Relaxed surfaces of TaW2V2Si10 (C2)

Miller indices refer to the conventional cell with roughly a = 40.0 Å, b = 4.6 Å, c = 6.5 Å, beta = 90.0°. A slab's termination, or an adsorbate's site, needn't be the most stable one. Unless it was free, the lattice is the bulk crystal's, which may come from another functional.

A (100) slab (60 Si, 6 Ta, 12 V and 12 W atoms), relaxed in r2SCAN with the first 46 atoms held:
90
Lattice="6.4382 0 0 0 9.2428 0 0 0 34.9161" pbc="T T F"
Si 2.117 3.356 6.401
Si 2.117 7.978 6.401
Si 6.347 4.568 6.796
Si 6.347 9.19 6.796
W 2.055 1.09 7.614
V 4.233 3.559 7.62
W 2.055 5.711 7.614
V 4.233 8.181 7.62
Si 6.379 2.357 8.134
Si 6.379 6.979 8.134
Si 4.303 1.238 8.675
Si 4.303 5.859 8.675
Si 2.116 3.385 8.929
Si 2.116 8.006 8.929
Ta 6.405 0.024 9.543
Ta 6.405 4.645 9.543
Si 2.127 1.212 10.216
Si 4.236 3.41 10.172
Si 2.127 5.834 10.216
Si 4.236 8.032 10.172
Si 0.005 2.33 10.853
Si 0.005 6.952 10.853
W 4.283 1.136 11.531
V 2.127 3.474 11.526
W 4.283 5.757 11.531
V 2.127 8.096 11.526
Si 0.005 4.585 12.273
Si 0.005 9.207 12.273
Si 2.098 1.129 12.868
Si 4.265 3.467 12.863
Si 2.098 5.75 12.868
Si 4.265 8.089 12.863
V 6.404 2.296 13.539
V 6.404 6.918 13.539
Si 2.086 3.494 14.109
Si 2.086 8.115 14.109
Si 4.292 1.131 14.155
Si 4.292 5.753 14.155
Si 6.392 4.602 14.787
Si 6.392 9.224 14.787
Ta 2.122 1.156 15.54
W 4.233 3.46 15.537
Ta 2.122 5.778 15.54
W 4.233 8.081 15.537
Si 6.391 2.326 16.225
Si 6.391 6.947 16.225
Si 4.259 1.212 16.973
Si 2.106 3.415 16.965
Si 4.259 5.833 16.973
Si 2.106 8.036 16.964
W 6.401 0.016 17.56
W 6.401 4.637 17.56
Si 2.141 1.206 18.259
Si 4.234 3.437 18.252
Si 2.141 5.827 18.258
Si 4.234 8.058 18.252
Si 6.411 2.328 18.863
Si 6.41 6.949 18.862
V 4.28 1.174 19.537
V 2.105 3.475 19.542
V 4.28 5.795 19.536
V 2.105 8.096 19.542
Si 6.413 0.014 20.217
Si 6.412 4.636 20.216
Si 4.227 3.53 20.836
Si 4.227 8.151 20.836
Si 2.156 1.116 20.86
Si 2.155 5.737 20.859
W 6.407 2.332 21.512
W 6.407 6.954 21.512
Si 4.293 1.11 22.138
Si 4.292 5.731 22.137
Si 2.119 3.492 22.168
Si 2.118 8.115 22.167
Si 0 0.023 22.811
Si 0.001 4.643 22.808
W 2.156 1.135 23.518
W 2.154 5.757 23.516
Ta 4.296 3.5 23.552
Ta 4.294 8.12 23.551
Si 0.048 2.26 24.47
Si 0.045 6.883 24.463
Si 4.205 1.174 25.067
Si 2.162 3.626 25.072
Si 4.201 5.794 25.062
Si 2.162 8.241 25.068
V 6.306 4.543 25.358
V 6.312 9.162 25.36
Si 4.344 3.313 26.212
Si 4.35 7.937 26.21

A (100) slab with S added as an adsorbate (1 S, 60 Si, 6 Ta, 12 V and 12 W atoms), relaxed in r2SCAN with the first 46 atoms held:
91
Lattice="6.4382 0 0 0 9.2428 0 0 0 34.9161" pbc="T T F"
Si 4.342 3.324 6.222
Si 4.342 7.946 6.222
V 6.307 4.549 7.061
V 6.307 9.17 7.061
Si 4.194 1.17 7.359
Si 2.15 3.631 7.359
Si 4.194 5.791 7.359
Si 2.15 8.253 7.359
Si 0.033 2.268 7.974
Si 0.033 6.889 7.974
W 2.148 1.139 8.911
Ta 4.271 3.494 8.879
W 2.148 5.761 8.911
Ta 4.271 8.115 8.879
Si 6.426 0.018 9.598
Si 6.426 4.64 9.598
Si 4.269 1.106 10.293
Si 2.113 3.522 10.305
Si 4.269 5.727 10.293
Si 2.113 8.143 10.305
W 6.411 2.323 10.889
W 6.411 6.945 10.889
Si 2.142 1.127 11.586
Si 4.234 3.519 11.584
Si 2.142 5.748 11.586
Si 4.234 8.14 11.584
Si 6.408 0.012 12.189
Si 6.408 4.634 12.189
V 4.279 1.171 12.872
V 2.094 3.482 12.876
V 4.279 5.792 12.872
V 2.094 8.103 12.876
Si 6.403 2.323 13.56
Si 6.403 6.944 13.56
Si 2.139 1.208 14.165
Si 4.231 3.438 14.162
Si 2.139 5.83 14.165
Si 4.231 8.059 14.162
W 6.4 0.013 14.859
W 6.4 4.634 14.859
Si 4.26 1.211 15.444
Si 4.26 5.832 15.444
Si 2.104 3.417 15.455
Si 2.104 8.038 15.455
Si 6.391 2.326 16.191
Si 6.391 6.947 16.191
Ta 2.124 1.158 16.878
W 4.231 3.458 16.879
Ta 2.123 5.78 16.878
W 4.233 8.08 16.881
Si 6.392 4.604 17.631
Si 6.393 9.226 17.631
Si 4.293 1.13 18.266
Si 2.088 3.494 18.307
Si 4.292 5.751 18.268
Si 2.087 8.117 18.309
V 6.404 2.296 18.877
V 6.407 6.917 18.874
Si 2.095 1.134 19.558
Si 4.268 3.467 19.557
Si 2.093 5.75 19.557
Si 4.266 8.088 19.557
Si 0.007 4.582 20.147
Si 0.005 9.202 20.143
W 4.29 1.14 20.886
V 2.128 3.464 20.869
W 4.283 5.765 20.879
V 2.123 8.098 20.878
Si 0.012 2.33 21.592
Si 0.005 6.949 21.586
Si 2.147 1.186 22.222
Si 4.225 3.43 22.243
Si 2.152 5.842 22.223
Si 4.222 8.039 22.244
Ta 6.406 0.013 22.881
Ta 6.413 4.641 22.886
Si 2.108 3.354 23.486
Si 2.127 8.013 23.533
Si 4.315 1.28 23.676
Si 4.293 5.851 23.737
Si 6.37 6.97 24.242
Si 6.395 2.327 24.337
V 4.254 3.573 24.775
W 2.045 5.693 24.809
V 4.254 8.2 24.831
W 2.119 1.096 24.87
Si 6.335 4.571 25.619
Si 6.399 9.195 25.628
Si 2.135 3.395 26.017
Si 1.874 7.811 26.155
S 3.333 9.231 26.798

A (100) slab with S added as an adsorbate (1 S, 60 Si, 6 Ta, 12 V and 12 W atoms), relaxed in r2SCAN with the first 46 atoms held:
91
Lattice="6.4382 0 0 0 9.2428 0 0 0 34.9161" pbc="T T F"
Si 2.117 3.356 6.401
Si 2.117 7.978 6.401
Si 6.347 4.568 6.796
Si 6.347 9.19 6.796
W 2.055 1.09 7.614
V 4.233 3.559 7.62
W 2.055 5.711 7.614
V 4.233 8.181 7.62
Si 6.379 2.357 8.134
Si 6.379 6.979 8.134
Si 4.303 1.238 8.675
Si 4.303 5.859 8.675
Si 2.116 3.385 8.929
Si 2.116 8.006 8.929
Ta 6.405 0.024 9.543
Ta 6.405 4.645 9.543
Si 2.127 1.212 10.216
Si 4.236 3.41 10.172
Si 2.127 5.834 10.216
Si 4.236 8.032 10.172
Si 0.005 2.33 10.853
Si 0.005 6.952 10.853
W 4.283 1.136 11.531
V 2.127 3.474 11.526
W 4.283 5.757 11.531
V 2.127 8.096 11.526
Si 0.005 4.585 12.273
Si 0.005 9.207 12.273
Si 2.098 1.129 12.868
Si 4.265 3.467 12.863
Si 2.098 5.75 12.868
Si 4.265 8.089 12.863
V 6.404 2.296 13.539
V 6.404 6.918 13.539
Si 2.086 3.494 14.109
Si 2.086 8.115 14.109
Si 4.292 1.131 14.155
Si 4.292 5.753 14.155
Si 6.392 4.602 14.787
Si 6.392 9.224 14.787
Ta 2.122 1.156 15.54
W 4.233 3.46 15.537
Ta 2.122 5.778 15.54
W 4.233 8.081 15.537
Si 6.391 2.326 16.225
Si 6.391 6.947 16.225
Si 4.259 1.21 16.972
Si 2.105 3.416 16.964
Si 4.26 5.833 16.971
Si 2.105 8.036 16.963
W 6.403 0.016 17.558
W 6.399 4.636 17.559
Si 2.141 1.207 18.257
Si 4.235 3.434 18.254
Si 2.142 5.823 18.256
Si 4.232 8.06 18.251
Si 6.411 2.327 18.861
Si 6.41 6.949 18.857
V 4.278 1.176 19.537
V 2.108 3.472 19.548
V 4.28 5.788 19.539
V 2.104 8.096 19.54
Si 6.413 0.018 20.209
Si 6.413 4.629 20.214
Si 4.235 3.533 20.846
Si 4.229 8.16 20.83
Si 2.156 1.117 20.862
Si 2.152 5.737 20.852
W 6.405 2.328 21.534
W 6.401 6.949 21.479
Si 4.288 1.111 22.132
Si 4.279 5.741 22.148
Si 2.124 3.497 22.167
Si 2.12 8.103 22.164
Si 6.418 4.656 22.791
Si 0.014 9.239 22.789
W 2.161 1.136 23.517
W 2.115 5.765 23.498
Ta 4.315 8.126 23.549
Ta 4.295 3.526 23.638
Si 0.01 2.209 24.335
Si 0.032 6.853 24.546
Si 2.016 3.63 24.992
Si 4.155 5.893 24.983
Si 4.208 1.111 25.084
Si 2.174 8.213 25.056
V 6.317 9.13 25.344
V 6.16 4.505 25.429
Si 4.355 7.9 26.232
Si 3.928 3.069 26.271
S 5.539 3.811 27.472

A (11-1) slab (90 Si, 9 Ta, 18 V and 18 W atoms), relaxed in r2SCAN with the first 68 atoms held:
135
Lattice="7.9251 0 0 -1.3581 20.1078 0 0 0 26.1393" pbc="T T F"
Si 0.977 12.777 6.407
Si 4.16 4.71 6.463
Si 6.427 6.792 6.471
Si 0.955 7.67 6.686
V 1.116 10.254 6.711
Si 2.937 19.617 6.663
W 4.287 2.139 6.843
Si 6.676 1.712 6.851
V 6.571 4.215 6.915
Si 1.065 4.716 6.97
Si 2.871 16.981 7.129
Si 5.227 18.639 7.139
V 1.055 2.218 7.359
Ta 2.81 14.344 7.395
Si -0.448 19.686 7.439
Si 2.851 11.65 7.532
Si 5.281 13.577 7.56
V 5.272 16.219 7.648
Si -0.314 17.013 7.727
Si 2.829 8.908 7.767
Si 5.292 10.875 7.887
W 2.728 6.253 8.117
Si -0.335 11.662 8.142
W -0.262 14.353 8.132
Si 2.824 3.622 8.293
W 5.255 8.321 8.309
Si -0.282 9.068 8.309
Si 5.196 5.68 8.439
Si 2.75 0.887 8.491
Ta -0.238 6.341 8.729
Si 5.259 3.171 8.82
V 1.457 18.445 8.775
Ta 5.262 0.374 8.922
Si 7.63 3.699 9.035
Si 1.51 15.911 8.996
Si 7.712 1.045 9.144
Si 3.847 17.712 9.222
Si 1.423 13.001 9.389
Si 3.898 15.214 9.491
W 6.261 18.513 9.532
V 1.467 10.465 9.615
W 3.88 12.442 9.712
Si 1.493 7.898 9.793
Si 6.26 15.891 9.783
Si 6.327 13.074 9.938
Si 3.883 9.807 9.963
Si 1.473 5.101 10.138
Si 3.875 7.186 10.198
V 6.288 10.515 10.199
W 1.468 2.488 10.373
V 3.868 4.514 10.48
Si 6.258 7.952 10.497
Si 0.135 19.916 10.547
Si 3.92 1.84 10.725
Si 6.289 5.106 10.689
Si 0.11 17.284 10.878
Si 2.511 19.312 10.934
V 6.31 2.538 10.969
Ta 0.106 14.62 11.09
V 2.523 16.643 11.234
Si 0.123 11.915 11.29
Si 4.934 20.029 11.278
Si 2.55 13.967 11.467
Si 4.944 17.343 11.466
Si 0.073 9.354 11.594
Si 2.539 11.346 11.707
W 4.965 14.684 11.739
W 0.087 6.647 11.83
W 2.536 8.678 11.969
Si 4.962 12.019 12.021
Si 0.113 3.994 12.091
Si 4.997 9.403 12.177
Si 0.076 1.326 12.35
Si 2.507 5.926 12.26
Si 2.529 3.424 12.536
Ta 4.948 6.709 12.51
V -1.231 18.786 12.566
Ta 2.552 0.693 12.718
Si 4.903 4.075 12.756
Si 6.735 16.206 12.826
Si 4.985 1.411 12.915
Si 1.153 18.051 12.99
Si 6.711 13.429 13.196
W 3.58 18.858 13.205
V 6.727 10.822 13.304
Si 1.166 15.558 13.265
Si 6.722 8.258 13.532
W 1.22 12.786 13.478
Si 3.556 16.239 13.481
Si 3.623 13.468 13.702
Si 1.188 10.133 13.757
Si 6.694 5.454 13.937
Si 1.162 7.52 13.954
V 3.593 10.896 13.962
W 6.69 2.836 14.052
Si 6.728 0.186 14.234
V 1.125 4.831 14.234
Si 3.476 8.375 14.301
Si 1.188 2.163 14.543
Si 3.546 5.438 14.552
Si 5.359 17.651 14.617
Si -0.208 19.675 14.63
V 3.587 2.895 14.78
Si 5.376 12.265 14.929
Ta 5.363 14.962 14.881
V -0.206 16.976 14.945
Si 3.592 0.293 15.089
Si 2.244 17.735 15.296
Si 5.312 9.656 15.35
W 5.259 7.045 15.454
Si -0.042 14.262 15.479
W 2.301 15.119 15.461
W -0.185 9.035 15.614
Si -0.154 11.649 15.57
Si 2.241 12.358 15.787
Si 5.409 4.395 15.866
Si 5.312 1.697 16.089
Si -0.252 6.47 16.054
Si 2.195 9.73 16.094
V 4.085 19.172 16.142
Ta 2.218 7.068 16.215
Ta 7.716 0.889 16.438
Si -0.236 3.524 16.354
Si 2.107 4.412 16.499
Si 4.129 16.685 16.518
Si 2.302 1.692 16.694
V 4.055 11.165 16.823
Si 6.379 18.39 16.827
W 0.779 19.214 16.783
W 6.217 13.136 17.008
Si 3.848 13.72 16.965
Si 6.515 15.735 17.106
Si 4.09 8.649 17.204
Si 0.94 16.649 17.177
Si 6.418 10.585 17.333

A (11-1) slab (90 Si, 9 Ta, 18 V and 18 W atoms), relaxed in r2SCAN with the first 68 atoms held:
135
Lattice="7.9251 0 0 -1.3581 20.1078 0 0 0 26.1393" pbc="T T F"
Si 6.415 10.585 6.315
Si 4.085 8.639 6.451
Si 0.942 16.642 6.474
W 6.215 13.141 6.639
Si 6.513 15.733 6.556
Si 3.841 13.717 6.684
V 4.049 11.16 6.819
Si 6.378 18.403 6.816
Si 2.306 1.693 6.948
W 0.783 19.212 6.859
Si 4.122 16.673 7.126
Ta 7.715 0.908 7.199
Si 2.157 4.404 7.166
Si -0.219 3.553 7.308
Ta 2.221 7.064 7.447
Si 5.304 1.699 7.549
V 4.076 19.166 7.493
Si -0.253 6.455 7.615
Si 2.199 9.731 7.58
Si 5.411 4.406 7.808
Si 2.236 12.362 7.87
W -0.178 9.033 8.038
Si -0.146 11.65 8.07
W 5.262 7.04 8.203
Si -0.055 14.262 8.194
W 2.294 15.114 8.197
Si 5.313 9.651 8.292
Si 2.241 17.729 8.354
Si 3.59 0.292 8.555
Si 5.378 12.255 8.705
V -0.211 16.978 8.699
Ta 5.35 14.952 8.773
V 3.591 2.898 8.877
Si 5.351 17.643 9.018
Si -0.213 19.683 9.002
Si 1.193 2.17 9.098
Si 3.556 5.443 9.125
Si 6.718 0.179 9.392
V 1.134 4.834 9.411
Si 3.483 8.368 9.357
W 6.691 2.834 9.588
Si 1.169 7.531 9.699
V 3.593 10.889 9.686
Si 6.703 5.45 9.763
Si 1.188 10.156 9.938
Si 3.632 13.423 9.963
Si 6.723 8.248 10.108
W 1.194 12.815 10.182
Si 3.559 16.232 10.18
V 6.715 10.812 10.304
Si 1.182 15.576 10.41
W 3.57 18.844 10.421
Si 6.67 13.385 10.496
Si 4.991 1.405 10.719
Si 1.131 18.077 10.659
Si 6.729 16.219 10.814
Ta 2.536 0.698 10.926
Si 4.919 4.05 10.915
Si 2.539 3.432 11.133
V -1.241 18.79 11.062
Ta 4.955 6.71 11.172
Si 0.062 1.309 11.268
Si 2.508 5.931 11.41
Si 0.118 3.986 11.548
Si 4.999 9.406 11.456
Si 4.954 11.98 11.628
W 2.533 8.687 11.689
W 0.087 6.647 11.809
Si 2.528 11.335 11.943
W 4.961 14.682 11.891
Si 0.079 9.357 12.051
Si 2.554 13.952 12.188
Si 4.929 17.339 12.163
Si 0.11 11.938 12.364
V 2.499 16.634 12.422
Si 4.928 20.028 12.375
Ta 0.116 14.622 12.556
V 6.311 2.526 12.667
Si 2.511 19.297 12.744
Si 0.113 17.289 12.774
Si 3.918 1.814 12.935
Si 6.286 5.126 12.967
V 3.863 4.528 13.138
Si 6.265 7.977 13.135
Si 0.157 19.939 13.136
W 1.474 2.471 13.25
V 6.279 10.522 13.395
Si 1.504 5.108 13.51
Si 3.871 7.212 13.469
Si 3.878 9.8 13.745
Si 6.312 13.074 13.782
Si 1.504 7.976 13.919
W 3.878 12.441 13.937
Si 6.258 15.89 13.854
V 1.472 10.482 14.043
W 6.261 18.515 14.111
Si 3.897 15.209 14.152
Si 1.424 13.013 14.262
Si 3.85 17.707 14.427
Si 7.711 1.051 14.5
Si 7.642 3.704 14.594
Ta 5.266 0.375 14.73
Si 1.509 15.914 14.66
Si 5.265 3.178 14.812
Ta -0.226 6.351 14.904
V 1.455 18.445 14.882
Si 2.754 0.886 15.174
Si 5.203 5.69 15.206
Si 2.831 3.626 15.343
W 5.267 8.325 15.341
Si -0.286 9.086 15.347
W 2.734 6.26 15.537
Si -0.319 11.67 15.512
W -0.264 14.359 15.527
Si 5.311 10.881 15.749
Si 2.852 8.912 15.933
Si -0.32 17.02 15.92
V 5.274 16.219 15.994
Si 2.856 11.663 16.124
Si 5.275 13.585 16.116
Si -0.454 19.688 16.212
V 1.056 2.225 16.282
Ta 2.81 14.351 16.259
Si 2.876 16.987 16.525
Si 5.235 18.633 16.514
V 6.577 4.22 16.72
Si 1.068 4.718 16.665
Si 6.682 1.721 16.791
W 4.297 2.148 16.798
V 1.12 10.266 16.943
Si 0.954 7.676 16.962
Si 2.96 19.623 17.002
Si 4.164 4.714 17.177
Si 6.446 6.79 17.173
Si 0.98 12.786 17.257

A (11-1) slab with H added as an adsorbate (1 H, 90 Si, 9 Ta, 18 V and 18 W atoms), relaxed in r2SCAN with the first 68 atoms held:
136
Lattice="7.9251 0 0 -1.3581 20.1078 0 0 0 26.1393" pbc="T T F"
Si 0.977 12.777 6.407
Si 4.16 4.71 6.463
Si 6.427 6.792 6.471
Si 0.955 7.67 6.686
V 1.116 10.254 6.711
Si 2.937 19.617 6.663
W 4.287 2.139 6.843
Si 6.676 1.712 6.851
V 6.571 4.215 6.915
Si 1.065 4.716 6.97
Si 2.871 16.981 7.129
Si 5.227 18.639 7.139
V 1.055 2.218 7.359
Ta 2.81 14.344 7.395
Si -0.448 19.686 7.439
Si 2.851 11.65 7.532
Si 5.281 13.577 7.56
V 5.272 16.219 7.648
Si -0.314 17.013 7.727
Si 2.829 8.908 7.767
Si 5.292 10.875 7.887
W 2.728 6.253 8.117
Si -0.335 11.662 8.142
W -0.262 14.353 8.132
Si 2.824 3.622 8.293
W 5.255 8.321 8.309
Si -0.282 9.068 8.309
Si 5.196 5.68 8.439
Si 2.75 0.887 8.491
Ta -0.238 6.341 8.729
Si 5.259 3.171 8.82
V 1.457 18.445 8.775
Ta 5.262 0.374 8.922
Si 7.63 3.699 9.035
Si 1.51 15.911 8.996
Si 7.712 1.045 9.144
Si 3.847 17.712 9.222
Si 1.423 13.001 9.389
Si 3.898 15.214 9.491
W 6.261 18.513 9.532
V 1.467 10.465 9.615
W 3.88 12.442 9.712
Si 1.493 7.898 9.793
Si 6.26 15.891 9.783
Si 6.327 13.074 9.938
Si 3.883 9.807 9.963
Si 1.473 5.101 10.138
Si 3.875 7.186 10.198
V 6.288 10.515 10.199
W 1.468 2.488 10.373
V 3.868 4.514 10.48
Si 6.258 7.952 10.497
Si 0.135 19.916 10.547
Si 3.92 1.84 10.725
Si 6.289 5.106 10.689
Si 0.11 17.284 10.878
Si 2.511 19.312 10.934
V 6.31 2.538 10.969
Ta 0.106 14.62 11.09
V 2.523 16.643 11.234
Si 0.123 11.915 11.29
Si 4.934 20.029 11.278
Si 2.55 13.967 11.467
Si 4.944 17.343 11.466
Si 0.073 9.354 11.594
Si 2.539 11.346 11.707
W 4.965 14.684 11.739
W 0.087 6.647 11.83
W 2.536 8.678 11.969
Si 4.963 12.019 12.021
Si 0.114 3.995 12.089
Si 4.997 9.404 12.178
Si 2.507 5.925 12.261
Si 0.073 1.319 12.352
Si 2.529 3.421 12.536
Ta 4.948 6.709 12.51
V -1.231 18.792 12.571
Ta 2.548 0.69 12.718
Si 4.902 4.075 12.756
Si 6.732 16.212 12.823
Si 4.99 1.407 12.913
Si 1.148 18.055 12.979
Si 6.712 13.43 13.196
W 3.583 18.856 13.208
V 6.73 10.824 13.302
Si 1.162 15.558 13.262
Si 6.722 8.259 13.533
W 1.22 12.788 13.475
Si 3.56 16.235 13.474
Si 3.622 13.468 13.703
Si 1.189 10.134 13.756
Si 6.694 5.454 13.938
Si 1.162 7.521 13.955
V 3.593 10.897 13.965
W 6.691 2.835 14.055
Si 6.729 0.184 14.246
V 1.124 4.832 14.231
Si 3.477 8.376 14.301
Si 1.187 2.159 14.53
Si 3.547 5.439 14.556
Si 5.354 17.655 14.64
Si -0.198 19.655 14.67
V 3.59 2.902 14.787
Si 5.379 12.265 14.928
Ta 5.366 14.962 14.884
V -0.212 16.969 14.932
Si 3.609 0.317 15.056
Si 2.235 17.707 15.246
Si 5.313 9.657 15.352
W 5.26 7.047 15.456
Si -0.043 14.283 15.479
W 2.303 15.117 15.454
W -0.185 9.04 15.613
Si -0.152 11.658 15.569
Si 2.238 12.358 15.787
Si 5.418 4.404 15.872
Si 5.335 1.735 16.079
Si -0.247 6.484 16.051
Si 2.194 9.733 16.098
Ta 2.222 7.069 16.217
V 4.022 19.164 16.21
Ta 7.714 0.892 16.445
Si 7.682 3.518 16.363
Si 2.09 4.422 16.5
Si 4.111 16.669 16.517
Si 2.266 1.716 16.672
V 4.056 11.169 16.82
Si 6.424 18.398 16.815
W 0.904 19.211 16.81
W 6.22 13.149 17.004
Si 3.851 13.716 16.956
Si 6.501 15.768 17.11
Si 4.087 8.654 17.205
Si 0.913 16.631 17.151
Si 6.42 10.595 17.329
H 2.613 19.251 17.542

A (11-1) slab with H added as an adsorbate (1 H, 90 Si, 9 Ta, 18 V and 18 W atoms), relaxed in r2SCAN with the first 68 atoms held:
136
Lattice="7.9251 0 0 -1.3581 20.1078 0 0 0 26.1393" pbc="T T F"
Si 6.415 10.585 6.315
Si 4.085 8.639 6.451
Si 0.942 16.642 6.474
W 6.215 13.141 6.639
Si 6.513 15.733 6.556
Si 3.841 13.717 6.684
V 4.049 11.16 6.819
Si 6.378 18.403 6.816
Si 2.306 1.693 6.948
W 0.783 19.212 6.859
Si 4.122 16.673 7.126
Ta 7.715 0.908 7.199
Si 2.157 4.404 7.166
Si -0.219 3.553 7.308
Ta 2.221 7.064 7.447
Si 5.304 1.699 7.549
V 4.076 19.166 7.493
Si -0.253 6.455 7.615
Si 2.199 9.731 7.58
Si 5.411 4.406 7.808
Si 2.236 12.362 7.87
W -0.178 9.033 8.038
Si -0.146 11.65 8.07
W 5.262 7.04 8.203
Si -0.055 14.262 8.194
W 2.294 15.114 8.197
Si 5.313 9.651 8.292
Si 2.241 17.729 8.354
Si 3.59 0.292 8.555
Si 5.378 12.255 8.705
V -0.211 16.978 8.699
Ta 5.35 14.952 8.773
V 3.591 2.898 8.877
Si 5.351 17.643 9.018
Si -0.213 19.683 9.002
Si 1.193 2.17 9.098
Si 3.556 5.443 9.125
Si 6.718 0.179 9.392
V 1.134 4.834 9.411
Si 3.483 8.368 9.357
W 6.691 2.834 9.588
Si 1.169 7.531 9.699
V 3.593 10.889 9.686
Si 6.703 5.45 9.763
Si 1.188 10.156 9.938
Si 3.632 13.423 9.963
Si 6.723 8.248 10.108
W 1.194 12.815 10.182
Si 3.559 16.232 10.18
V 6.715 10.812 10.304
Si 1.182 15.576 10.41
W 3.57 18.844 10.421
Si 6.67 13.385 10.496
Si 4.991 1.405 10.719
Si 1.131 18.077 10.659
Si 6.729 16.219 10.814
Ta 2.536 0.698 10.926
Si 4.919 4.05 10.915
Si 2.539 3.432 11.133
V -1.241 18.79 11.062
Ta 4.955 6.71 11.172
Si 0.062 1.309 11.268
Si 2.508 5.931 11.41
Si 0.118 3.986 11.548
Si 4.999 9.406 11.456
Si 4.954 11.98 11.628
W 2.533 8.687 11.689
W 0.087 6.647 11.809
Si 2.529 11.335 11.943
W 4.961 14.682 11.89
Si 0.079 9.359 12.05
Si 2.555 13.952 12.188
Si 4.93 17.34 12.163
Si 0.111 11.939 12.364
V 2.5 16.634 12.421
Si 4.927 20.029 12.374
Ta 0.117 14.62 12.554
V 6.306 2.532 12.673
Si 2.513 19.29 12.743
Si 0.114 17.285 12.776
Si 3.926 1.815 12.93
Si 6.285 5.123 12.966
V 3.863 4.525 13.136
Si 6.264 7.978 13.134
Si 0.149 19.933 13.125
W 1.471 2.468 13.259
V 6.278 10.522 13.395
Si 1.5 5.11 13.506
Si 3.872 7.211 13.466
Si 3.878 9.8 13.744
Si 6.313 13.074 13.781
Si 6.259 15.889 13.85
Si 1.506 7.98 13.92
W 3.878 12.441 13.937
V 1.474 10.483 14.046
W 6.258 18.515 14.112
Si 3.9 15.211 14.151
Si 1.426 13.014 14.262
Si 3.851 17.71 14.429
Si 7.72 1.043 14.526
Si 7.638 3.714 14.598
Ta 5.276 0.352 14.728
Si 1.516 15.916 14.659
Si 5.262 3.151 14.844
Ta -0.226 6.357 14.893
V 1.457 18.445 14.884
Si 2.763 0.882 15.102
Si 5.206 5.685 15.199
Si 2.828 3.66 15.309
W 5.266 8.323 15.34
Si -0.289 9.086 15.345
W 2.731 6.266 15.537
Si -0.321 11.672 15.511
W -0.262 14.362 15.525
Si 5.312 10.878 15.748
Si 2.854 8.915 15.937
Si -0.316 17.014 15.916
V 5.279 16.22 15.989
Si 2.86 11.667 16.126
Si 5.275 13.588 16.115
Si -0.429 19.672 16.219
V 1.12 2.228 16.334
Ta 2.813 14.355 16.26
Si 2.894 16.994 16.532
Si 5.276 18.63 16.535
V 6.573 4.215 16.726
Si 1.046 4.754 16.661
Si 6.666 1.731 16.753
W 4.194 2.159 16.827
V 1.119 10.27 16.938
Si 0.951 7.675 16.962
Si 3.045 19.601 17.028
Si 4.183 4.732 17.177
Si 6.452 6.789 17.17
Si 0.98 12.788 17.254
H 2.519 2.04 17.618
